Relaxed structures from a DFT study of an O vacancy near the interface of amorphous Al2O3 on amorphous InGaZnO4

They can include metastable forms and reference structures, such as a clean host or a free molecule. Learned potentials proposed many of the starting structures, and made any amorphous part.

A periodic cell (Al52Ga20In20O157Zn20), relaxed in HSE06:
269
Lattice="11 0 0 0 11 0 0 0 25.6374" pbc="T T T"
O 7.588 9.482 0.235
O 0.276 9.898 0.206
Ga 8.268 3.775 0.287
In 2.564 3.95 0.492
Zn 6.909 0.25 0.634
O 5.683 7.184 0.62
Zn 3.548 0.549 0.663
In 9.426 9.081 1.041
Ga 5.678 5.298 1.065
O 8.946 5.343 1.068
In 10.934 6.131 1.144
In 3.57 7.508 1.069
O 1.389 7.708 1.103
O 5.849 3.221 1.164
O 3.827 5.385 1.292
O 3.055 2.209 1.631
O 9.06 2.701 1.595
Zn 10.967 2.881 1.595
O 3.341 9.803 1.564
O 0.376 0.952 1.708
Zn 1.462 9.645 1.804
O 0.899 4.466 2.18
O 5.81 0.287 2.307
O 9.663 7.531 2.511
O 8.818 10.555 2.49
Ga 5.819 2.105 2.561
O 6.37 5.569 2.853
Zn 8.43 5.797 2.931
Ga 10.38 0.286 3.087
O 4.293 7.701 3.068
Ga 2.852 2.018 3.43
In 4.276 9.877 3.447
Zn 8.854 2.857 3.507
O 0.422 9.717 3.482
O 1.075 6.711 3.696
O 7.17 2.042 3.812
O 4.608 2.659 3.875
Ga 10.756 7.969 3.941
Zn 4.998 4.67 3.978
Ga 1.353 4.867 3.959
O 2.907 0.34 4.111
In 7.389 10.903 4.127
O 9.294 4.548 4.257
Zn 2.888 7.111 4.269
In 6.011 7.328 4.287
O 1.651 3.002 4.365
O 6.032 9.385 4.39
O 10.122 1.454 4.482
O 3.214 5.176 4.562
O 7.89 6.902 5.003
Zn 1.618 10.173 5.031
O 2.978 8.825 5.127
Ga 5.701 2.398 5.505
O 6.171 4.199 5.526
O 8.749 10.073 5.509
Zn 0.13 2.957 5.673
O 10.624 8.108 5.733
O 6.569 0.869 5.936
O 0.855 4.909 5.878
In 8.239 5.006 5.952
O 5.056 6.839 6.124
In 2.788 4.033 6.369
In 9.773 0.54 6.491
O 4.135 2.319 6.583
In 8.652 8.228 6.565
Zn 0.278 6.542 6.715
O 0.826 10.736 6.724
In 3.869 8.297 6.935
O 9.733 2.599 7.037
Zn 2.74 0.94 7.12
O 1.491 2.538 7.19
O 4.154 10.393 7.298
Zn 5.631 5.396 7.387
O 9.389 6.309 7.364
O 1.728 7.698 7.614
In 6.374 10.819 7.67
O 7.432 4.436 7.785
O 7.059 8.814 7.806
Ga 0.822 9.313 7.926
O 3.986 4.494 7.999
O 8.441 0.423 8.154
In 8.089 2.56 8.512
Ga 4.414 2.721 8.558
O 6.084 1.892 8.655
O 10.137 9.065 8.659
In 0.245 3.021 8.817
Zn 8.56 5.515 9.011
O 4.199 8.327 9.027
O 3.338 1.169 9.117
Ga 3.89 10.222 9.19
O 5.915 6.111 9.28
O 1.98 9.772 9.354
O 10.972 1.095 9.554
O 9.44 3.794 9.636
Zn 2.254 7.593 9.581
In 6.297 8.139 9.642
O 5.705 10.381 9.784
O 1.66 3.904 10.024
In 9.372 10.927 9.99
Zn 1.674 0.514 10.149
O 8.328 7.059 10.227
Ga 9.987 7.91 10.157
O 4.512 3.441 10.373
Ga 4.7 5.298 10.377
O 0.486 6.929 10.407
Zn 6.141 1.237 10.555
O 8.093 1.502 10.592
O 3.22 6.433 10.772
Ga 2.864 3.03 11.192
O 9.742 9.376 11.319
In 1.188 5.329 11.617
O 2.179 1.425 11.724
In 9.191 2.845 11.743
O 3.382 9.364 11.866
O 5.443 5.935 12.036
Zn 7.543 6.271 11.976
Ga 4.224 7.521 11.993
O 5.892 8.487 11.961
O 5.261 1.214 12.242
O 10.936 3.704 12.269
O 8.111 4.516 12.406
Zn 4.993 10.33 12.425
O 2.842 4.268 12.518
O 10.133 1.093 12.801
Ga 0.954 1.274 13.076
Ga 9.791 8.936 13.118
O 8.296 7.753 13.218
Ga 2.285 9.111 13.35
Zn 4.354 4.901 13.446
O 0.541 8.277 13.441
O 3.268 7.354 13.528
Ga 5.941 2.036 13.699
O 0.605 5.612 13.666
O 7.79 2.184 13.79
Ga 6.686 8.434 13.772
O 1.539 10.753 13.931
O 5.873 3.837 14.033
Al 0.055 3.999 14.055
Al 7.756 4.058 14.071
O 6.245 10.182 14.086
O 1.018 2.549 14.347
O 9.484 9.934 14.607
Al 0.651 6.982 14.671
In 9.307 1.065 14.797
O 9.446 3.824 14.854
O 7.473 5.576 15.052
O 3.11 9.228 15.124
O 5.746 7.605 15.231
Al 3.65 7.505 15.34
O 5.32 1.449 15.381
O 4.133 5.697 15.363
O 10.204 7.234 15.624
Al 1.95 10.437 15.672
Al 6.187 10.931 15.684
Al 5.835 5.684 15.836
O 1.981 6.774 15.765
O 3.078 3.405 15.855
Al 1.405 2.527 16.098
O 0.672 4.267 16.14
Al 2.456 5.048 16.103
Al 8.641 6.488 16.072
Al 9.83 8.971 16.066
O 7.826 0.316 16.23
O 2.241 1.001 16.323
Al 4.604 2.762 16.419
O 8.191 8.244 16.375
O 0.464 9.666 16.383
O 10.53 1.875 16.454
Al 9.834 3.575 16.676
O 5.756 4.098 16.789
O 5.534 9.752 16.807
Al 6.513 8.217 16.936
O 8.935 5.141 17.213
O 8.086 2.808 17.253
O 3.965 7.666 17.301
O 6.663 6.389 17.369
Al 7.292 4.319 17.633
O 2.725 10.161 17.701
Al 7.911 1.153 17.782
O 4.298 1.93 17.929
O 2.523 5.213 17.871
Al 4.189 9.312 17.852
Al 2.635 1.054 18.149
O 1.535 2.57 18.078
Al 0.977 9.578 18.09
Al 2.726 6.88 18.329
O 10.322 3.507 18.517
Al 1.147 4.306 18.631
O 1.366 7.946 18.567
O 10.187 9.089 18.572
O 6.495 0.546 18.655
Al 10.895 1.788 18.675
O 6.737 8.497 18.717
O 9.335 0.81 18.761
O 0.874 0.192 18.854
O 0.116 5.743 18.923
Al 7.205 6.785 19.148
Al 9.454 5.044 19.232
O 7.462 4.742 19.342
O 8.941 6.832 19.343
Al 10.695 7.437 19.295
Al 5.121 1.522 19.467
O 4.549 9.354 19.638
Al 9.489 10.3 19.664
Al 6.387 9.97 19.794
O 3.337 0.897 19.884
O 3.447 6.747 19.937
O 1.888 4.235 20.337
O 5.936 6.391 20.336
O 0.453 1.898 20.468
O 5.95 2.824 20.467
O 7.999 10.181 20.512
Al 0.986 0.177 20.736
Al 4.841 7.768 20.728
Al 6.148 4.638 20.796
O 5.565 0.366 20.873
O 2.107 9.741 20.888
Al 3.774 10.502 20.936
O 9.74 4.708 20.965
O 0.114 7.475 21.019
Al 2.933 5.486 21.051
O 10.455 10.349 21.091
O 6.201 8.791 21.441
Al 1.301 3.002 21.472
O 4.362 4.628 21.699
Al 6.578 1.672 21.826
Al 0.044 5.775 21.813
Al 1.691 8.147 21.8
O 3.652 8.121 22.054
Al 7.589 9.619 22.135
O 1.81 6.262 22.16
O 8.225 2.374 22.256
O 7.125 4.91 22.326
Al 8.812 4.263 22.422
O 0.996 0.446 22.546
O 2.689 2.435 22.487
O 0.457 3.987 22.632
O 3.868 10.921 22.745
Al 4.122 3.359 22.913
Al 10.609 10.22 22.878
O 6.97 0.098 23
O 9.055 9.068 22.992
O 5.587 2.404 23.124
O 9.768 5.934 23.09
Al 2.47 0.835 23.3
O 0.783 8.843 23.28
Al 6.377 5.865 23.689
Al 4.264 7.723 23.652
Al 5.337 10.798 23.729
Al 9.253 7.449 23.767
Al 8.7 1.748 23.857
O 9.98 0.535 24.169
O 9.301 3.559 24.196
O 7.553 7.168 24.19
O 5.367 9.099 24.248
Al 0.091 3.928 24.314
O 4.036 3.486 24.675
O 2.872 7.921 24.733
O 2.144 0.532 24.96
Al 5.704 2.663 25.002
Al 1.07 8.354 24.993
O 6.619 4.644 25.07
O 5.189 0.81 25.2
O 7.491 1.977 25.158
O 0.982 5.124 25.221
O 10.265 7.651 25.217
Al 6.574 8.236 25.213
O 0.563 2.562 25.316
Al 0.431 0.734 25.476

A periodic cell (Al104Ga40In40O315Zn40, charge +2), relaxed in HSE06:
539
Lattice="11 11 0 -11 11 0 0 0 25.6374" pbc="T T T"
O -3.416 9.437 0.179
O 7.585 9.445 0.21
O 0.268 20.925 0.222
Ga -2.645 3.745 0.273
O 5.571 7.228 0.312
O 0.22 9.877 0.264
Ga -2.767 14.614 0.419
In 2.602 3.942 0.466
In 2.597 15.007 0.516
O -5.29 7.194 0.672
Zn 6.868 11.174 0.701
Zn -7.443 11.521 0.677
Zn 3.462 11.598 0.68
Zn -4.096 11.144 0.76
Ga -5.276 16.403 0.913
O -2.013 5.329 1.047
In 3.577 7.57 0.996
O 1.419 7.678 1.036
Ga -5.309 5.333 1.13
In -0.022 6.111 1.129
In -7.425 7.551 1.084
In -1.623 9.018 1.079
O -4.992 14.149 1.115
O -1.979 16.231 1.117
In -0.05 17.098 1.124
O 1.375 18.682 1.101
In -1.596 20.076 1.089
O 3.875 5.421 1.172
O 5.795 14.274 1.258
O 3.834 16.438 1.289
O -1.895 2.684 1.598
Zn 0.012 2.883 1.613
O -7.669 9.78 1.582
O 3.315 9.867 1.59
O -7.882 13.21 1.613
O 2.991 13.256 1.635
O 0.41 0.959 1.719
O -1.986 13.584 1.729
Zn -0.065 13.853 1.669
Zn -9.549 9.64 1.825
Zn 1.447 9.662 1.836
O 0.362 11.907 1.759
O 0.963 4.465 2.148
O 0.925 15.453 2.152
O -5.251 11.265 2.329
O 5.804 11.296 2.354
O -1.335 7.49 2.522
O -2.247 10.518 2.494
O 8.801 10.582 2.472
Ga -5.19 13.088 2.55
O -1.341 18.514 2.51
Ga 5.823 13.113 2.618
O -4.621 16.629 2.727
O -4.611 5.582 2.896
Zn -2.552 5.78 2.92
Zn -2.556 16.779 2.932
O 4.322 7.728 2.992
O -6.698 7.696 3.093
Ga -0.678 11.257 3.109
Ga 10.376 11.296 3.077
Ga -8.137 13.018 3.415
Ga 2.819 13.035 3.448
Zn -2.123 2.858 3.515
O 0.385 9.691 3.489
In -6.744 9.865 3.487
In 4.264 9.899 3.468
O 0.398 20.712 3.477
O 1.093 6.713 3.644
Zn -2.173 13.828 3.626
O 1.078 17.698 3.693
O -3.877 13.011 3.844
O 7.196 13.051 3.822
O -6.39 13.683 3.844
Ga 1.391 4.875 3.937
O 4.585 13.655 3.902
Zn -5.963 15.686 3.89
Ga -0.247 18.95 3.941
Ga -0.244 7.937 3.96
Zn 5.002 15.675 4.023
Ga 1.339 15.86 3.966
In 7.38 10.916 4.149
O -8.113 11.341 4.104
O 2.878 11.356 4.123
Zn 2.917 7.119 4.203
In -3.614 10.89 4.211
O 1.659 3.01 4.334
O -1.695 4.559 4.252
In -4.975 7.337 4.33
In 6.014 7.342 4.261
O 1.572 13.998 4.342
O -1.689 15.541 4.279
Zn 2.894 18.094 4.289
O -4.989 9.394 4.442
O 6.024 9.392 4.4
O -0.863 1.46 4.473
O 3.251 5.186 4.504
O -0.925 12.409 4.517
O 3.201 16.151 4.571
Zn -9.406 10.174 5.035
Zn 1.599 10.161 5.029
O -3.107 17.907 4.967
O -3.107 6.91 5.062
O -8.044 8.824 5.13
O 2.984 8.823 5.085
O 8.755 10.09 5.498
Ga -5.262 13.416 5.477
Ga 5.666 13.408 5.549
O -4.803 15.227 5.454
O 6.171 15.196 5.546
O -2.237 10.05 5.551
Zn 0.158 2.969 5.666
O -0.355 8.088 5.745
Zn 0.121 13.966 5.705
O -0.385 19.107 5.728
O 0.898 4.924 5.851
O 6.535 11.874 5.935
O 0.857 15.926 5.9
In -2.736 5.005 5.963
O -4.398 11.895 5.988
In -2.76 16.029 5.954
O -5.982 6.829 6.129
O 5.061 6.851 6.097
In 2.824 4.042 6.333
In 2.774 15.073 6.424
In -1.22 11.526 6.538
In 9.785 11.557 6.484
In -2.358 19.24 6.543
In -2.315 8.218 6.626
O -6.835 13.333 6.553
O 4.108 13.344 6.61
Zn 0.312 6.531 6.731
O -10.184 10.74 6.726
O 0.838 10.732 6.733
Zn 0.267 17.558 6.736
In -7.144 8.308 6.945
In 3.87 8.306 6.912
O -1.255 2.622 7.018
Zn 2.723 11.945 7.126
Zn -8.236 11.957 7.111
O -1.269 13.594 7.055
O 1.514 2.549 7.169
O 1.484 13.556 7.209
O -6.848 10.403 7.303
O 4.144 10.397 7.287
Zn -5.359 5.407 7.4
O -1.57 6.287 7.382
Zn -5.364 16.424 7.372
O -1.633 17.33 7.365
O 1.755 7.704 7.605
O 1.716 18.715 7.629
In -4.617 10.82 7.703
In 6.371 10.826 7.672
O -3.561 4.447 7.789
O -3.938 8.812 7.832
O 7.065 8.825 7.793
O -3.583 15.434 7.768
Ga 0.829 9.306 7.934
Ga 0.821 20.335 7.948
O 4.004 4.506 7.971
O 3.996 15.511 8.037
O 8.442 11.44 8.133
O -2.55 11.417 8.198
In -2.914 13.564 8.515
In 8.092 13.564 8.498
Ga -6.571 13.736 8.537
Ga 4.408 13.722 8.583
O -0.858 9.045 8.652
O -4.912 12.895 8.658
O 6.084 12.903 8.658
O -0.861 20.088 8.69
In 0.262 3.033 8.803
In 0.234 14.033 8.838
Zn -2.424 5.513 9.022
O -6.805 8.336 9.033
O 4.216 8.33 9.009
Zn -2.475 16.532 9.01
O -7.658 12.196 9.11
O 3.34 12.165 9.116
Ga -7.114 10.235 9.197
Ga 3.893 10.221 9.182
O -5.076 6.118 9.289
O 5.942 6.122 9.271
O -9.017 9.795 9.367
O 1.986 9.772 9.359
O -0.029 1.112 9.547
O -1.559 3.782 9.625
Zn 2.282 7.607 9.575
In 6.31 8.152 9.635
O -0.03 12.101 9.567
O -1.575 14.814 9.64
Zn 2.255 18.606 9.595
In -4.707 8.142 9.66
O -5.308 10.394 9.806
O 5.71 10.383 9.775
O 1.686 3.928 9.99
In 9.381 10.919 9.967
O 1.653 14.924 10.033
In -1.631 10.951 10.051
Zn 1.681 11.521 10.141
O -2.653 7.05 10.24
Ga -1.001 7.915 10.169
Zn -9.327 11.54 10.152
O -2.671 18.077 10.237
Ga -1.011 18.927 10.186
Ga 4.732 5.307 10.373
O 0.515 6.954 10.409
O 4.502 14.441 10.394
O -6.462 14.454 10.354
Ga 4.695 16.299 10.364
O 0.488 17.947 10.425
Zn 6.147 12.233 10.555
Zn -4.873 12.268 10.558
O -2.92 12.528 10.608
O 8.098 12.482 10.59
O 3.248 6.441 10.763
O 3.218 17.43 10.775
Ga 2.884 3.046 11.156
Ga 2.849 14.049 11.207
O -1.254 9.374 11.341
O -1.256 20.396 11.345
In 1.24 5.363 11.595
In 1.178 16.345 11.631
In -1.812 2.845 11.706
O 2.178 12.434 11.718
O -8.82 12.461 11.718
In -1.813 13.87 11.742
O -7.607 9.357 11.859
O 3.408 9.358 11.85
O -5.558 5.928 12.034
O 5.464 5.94 12.035
Zn -3.452 6.263 11.972
Ga -6.774 7.513 11.994
Ga 4.253 7.526 11.988
O -5.099 8.475 11.955
O 5.919 8.492 11.969
Zn -3.439 17.288 11.983
O -0.062 3.739 12.178
O -5.753 12.221 12.24
O 5.285 12.212 12.25
O -0.052 14.69 12.28
O -2.873 4.509 12.416
Zn -5.99 10.329 12.395
Zn 5.01 10.331 12.429
O -2.88 15.533 12.422
O 2.862 4.277 12.492
O 2.817 15.273 12.547
O -0.845 1.16 12.839
O -0.887 12.076 12.782
Ga 0.935 12.273 13.046
Ga 0.981 1.331 13.092
Ga -1.202 8.932 13.149
Ga -1.197 19.953 13.145
O -2.696 7.744 13.238
O -2.677 18.749 13.25
Ga -8.704 9.122 13.34
Ga 2.294 9.095 13.318
Zn 4.358 4.91 13.441
O 0.551 8.262 13.438
Zn 4.358 15.894 13.434
O 3.282 7.352 13.517
O 3.264 18.357 13.529
O 0.556 19.3 13.459
O 0.643 5.598 13.683
Ga -5.066 13.042 13.689
Ga 5.954 13.039 13.707
O 0.562 16.63 13.673
Ga -4.312 8.423 13.768
Ga 6.71 8.439 13.778
O -3.216 13.185 13.786
O 7.802 13.198 13.842
Al 0.007 4.007 13.925
O 1.539 10.741 13.878
O -9.428 10.791 13.902
O -5.128 14.843 14.04
O 5.875 14.84 14.036
Al -3.235 4.059 14.081
O -4.754 10.172 14.071
O 6.271 10.186 14.087
Al 0.061 14.998 14.068
Al -3.245 15.054 14.076
O 1.02 2.641 14.356
O 0.982 13.511 14.354
O 9.489 9.942 14.642
Al 0.666 6.979 14.678
O -1.493 9.921 14.656
Al 0.662 17.999 14.681
In -1.703 12.049 14.78
In 9.319 12.064 14.819
O -1.512 3.891 14.861
O -1.556 14.799 14.861
O -3.532 5.567 15.063
O -7.885 9.235 15.124
O 3.141 9.243 15.1
O -3.509 16.573 15.066
O -5.263 7.595 15.228
O 5.763 7.606 15.237
Al -7.35 7.503 15.335
Al 3.665 7.517 15.327
O 4.149 5.711 15.358
O -5.692 12.446 15.366
O 5.327 12.441 15.385
O 4.124 16.688 15.362
O -0.777 7.225 15.639
Al 1.953 10.44 15.599
Al -9.031 10.476 15.629
Al -4.829 10.924 15.661
Al 6.21 10.931 15.679
O -0.762 18.265 15.669
Al -5.176 5.668 15.831
O 2.001 6.79 15.768
O 3.077 14.388 15.849
Al -5.154 16.689 15.831
O 1.986 17.765 15.779
O 3.085 3.431 15.855
Al -2.327 17.502 16.047
Al 1.411 2.562 16.112
Al 2.499 5.081 16.133
Al -2.342 6.478 16.05
Al -1.148 8.952 16.135
Al 1.416 13.517 16.088
O 0.674 15.256 16.11
Al 2.462 16.035 16.103
Al -1.157 20.002 16.131
O -3.197 11.334 16.21
O 0.527 9.625 16.345
O 7.833 11.317 16.261
O -8.742 12.03 16.302
O 2.238 11.979 16.305
O 0.501 20.71 16.349
O -0.457 1.9 16.439
O 0.722 4.291 16.393
O -2.812 8.219 16.375
O 8.195 8.235 16.38
Al 4.605 13.75 16.414
Al -6.386 13.776 16.394
O -0.47 12.859 16.502
Al -1.147 3.598 16.686
Al -1.161 14.574 16.664
O -5.46 9.745 16.802
O 5.574 9.759 16.817
O -5.231 15.101 16.777
O 5.741 15.087 16.792
Al -4.492 8.196 16.923
Al 6.521 8.203 16.937
O -2.072 5.153 17.225
O 8.077 13.825 17.244
O -2.037 16.158 17.207
O -7.044 7.662 17.314
O 3.998 7.681 17.306
O -2.908 13.825 17.275
O -4.37 6.37 17.377
O -4.342 17.373 17.395
Al -3.721 4.335 17.624
Al -3.704 15.348 17.622
O -8.243 10.207 17.713
O 2.769 10.171 17.732
Al -6.808 9.309 17.842
Al 4.227 9.323 17.841
Al -3.108 12.159 17.759
Al 7.903 12.181 17.794
O 2.617 5.249 17.9
O 4.288 12.913 17.927
O -6.679 12.951 17.912
O 2.518 16.184 17.882
Al 1.034 9.552 18.041
Al 1.016 20.63 18.043
O 1.557 2.557 18.101
Al 2.631 12.039 18.125
Al -8.332 12.081 18.129
O 1.541 13.552 18.066
Al 2.703 17.865 18.316
Al 2.797 6.902 18.376
O -0.825 9.049 18.438
O -0.839 20.136 18.45
O -0.696 3.503 18.527
Al 1.153 4.336 18.495
O -0.655 14.519 18.501
O 1.369 18.984 18.503
O 1.41 7.949 18.616
Al -0.126 12.752 18.575
Al -0.09 1.816 18.685
O -4.287 8.48 18.711
O 6.742 8.485 18.729
O -4.51 11.538 18.659
O 6.488 11.567 18.704
O -1.691 11.771 18.732
Al 1.15 15.274 18.658
O 0.862 11.154 18.803
O 9.338 11.851 18.758
O 0.114 5.749 18.869
O -10.138 11.203 18.855
O 0.164 16.774 18.936
Al -3.814 6.767 19.142
Al -1.539 5.044 19.209
Al -1.514 16.069 19.157
Al -3.767 17.786 19.157
Al -0.298 18.492 19.162
O -3.565 4.751 19.344
Al -0.308 7.419 19.255
O -3.49 15.764 19.337
O -2.021 17.854 19.301
O -2.073 6.833 19.35
Al -5.867 12.534 19.442
Al 5.091 12.525 19.469
O -6.461 9.355 19.644
O 4.577 9.361 19.635
Al -1.53 10.237 19.583
Al 9.513 10.332 19.622
Al -4.627 9.954 19.767
Al 6.397 9.968 19.778
O -7.611 11.915 19.878
O 3.311 11.908 19.9
O 3.548 6.768 19.985
O 3.382 17.712 19.956
O 1.942 4.265 20.303
O -5.099 6.391 20.341
O 0.384 12.837 20.402
O -5.007 13.848 20.442
O 5.946 13.827 20.447
O 1.812 15.155 20.394
O 0.487 1.929 20.47
O 6.06 6.417 20.459
O -3.005 10.088 20.48
O 8.011 10.218 20.469
Al -6.224 7.743 20.729
Al 0.955 11.138 20.669
Al -10.013 11.218 20.721
Al 4.913 7.777 20.787
Al 6.12 15.648 20.776
O -1.237 4.705 20.939
O 2.11 9.717 20.874
O -8.905 9.79 20.866
Al -7.23 10.509 20.925
Al 3.755 10.479 20.867
O -5.38 11.372 20.898
O 5.515 11.363 20.938
Al -4.708 15.659 20.86
O -1.161 15.724 20.898
O 0.069 18.681 20.892
O 0.105 7.438 20.985
O -0.542 10.242 21
Al 3.008 5.471 21.055
Al 2.846 16.439 21.063
O -0.553 21.42 21.075
Al 1.373 3.034 21.436
O -4.872 8.768 21.468
O 6.232 8.855 21.455
Al 1.144 13.928 21.484
Al -0.154 17.058 21.63
Al 1.66 8.093 21.734
Al -4.422 12.702 21.727
Al 6.625 12.719 21.738
O 4.303 15.549 21.663
O 4.465 4.675 21.77
Al 0.075 5.739 21.785
Al 1.633 19.215 21.752
O -7.463 8.139 22.022
O 1.848 6.27 22.122
O 3.692 8.189 22.078
Al -3.408 9.476 22.078
Al 7.602 9.729 22.106
O 1.615 17.231 22.077
O -2.683 13.069 22.233
O 8.231 13.43 22.22
Al -1.878 14.727 22.21
O -3.868 4.846 22.309
O -3.54 15.639 22.25
Al -2.147 4.231 22.385
O 0.953 11.388 22.484
O -9.965 11.477 22.537
O -8.239 13.462 22.481
O 0.5 3.987 22.607
O 2.57 13.459 22.553
O -7.111 10.912 22.739
O -0.044 14.452 22.673
Al -0.407 10.109 22.789
O -1.943 8.934 22.893
O 3.775 10.801 22.907
Al 4.08 14.315 22.911
Al -6.786 14.362 22.927
Al -0.383 21.331 22.864
O 9.043 9.256 23.002
O 7.136 11.264 22.97
O -1.286 17.217 22.977
O -1.21 5.882 23.081
O -3.928 10.957 23.088
O 5.45 13.14 23.076
O -5.341 13.329 23.111
O 0.776 8.791 23.242
Al -8.496 11.867 23.3
Al 2.336 11.864 23.328
O 0.69 19.849 23.266
Al -6.887 7.876 23.642
Al 3.885 9.024 23.565
Al -4.469 5.722 23.731
O -6.01 6.413 23.654
Al -5.648 10.768 23.729
Al 5.455 11.251 23.676
Al -1.643 18.707 23.744
Al -1.734 7.385 23.764
Al -2.606 12.088 23.755
Al 8.637 12.702 23.82
Al -3.137 16.411 23.816
O 5.505 9.407 24.138
O -1.095 11.263 24.105
O -3.339 18.179 24.133
O -1.672 3.528 24.18
O -3.438 7.11 24.187
O -5.658 9.078 24.239
O 10.003 11.59 24.162
O -1.907 15.063 24.217
Al 0.119 3.919 24.291
Al -0.113 14.844 24.369
O -6.86 14.448 24.686
O 4.081 14.488 24.669
O 2.839 8.45 24.787
O 2.803 19.059 24.762
Al 6.575 8.275 25.026
Al 1.004 8.427 25.009
O -8.834 11.531 24.953
O 2.011 11.642 24.988
Al -5.248 13.554 25.009
Al 1.032 19.417 25.018
O -4.339 4.565 25.111
O -3.437 12.86 25.117
Al 5.709 13.732 25.149
O -4.208 15.682 25.11
O 1.022 5.128 25.18
O -0.75 7.648 25.212
Al -4.45 8.183 25.179
O -5.781 11.752 25.205
O 7.466 12.996 25.159
O 0.973 15.967 25.151
O 0.62 2.58 25.322
O 5.17 11.908 25.307
O 0.064 13.443 25.349
O -0.735 18.687 25.252
Al 0.452 0.757 25.485
Al 0.276 11.684 25.518
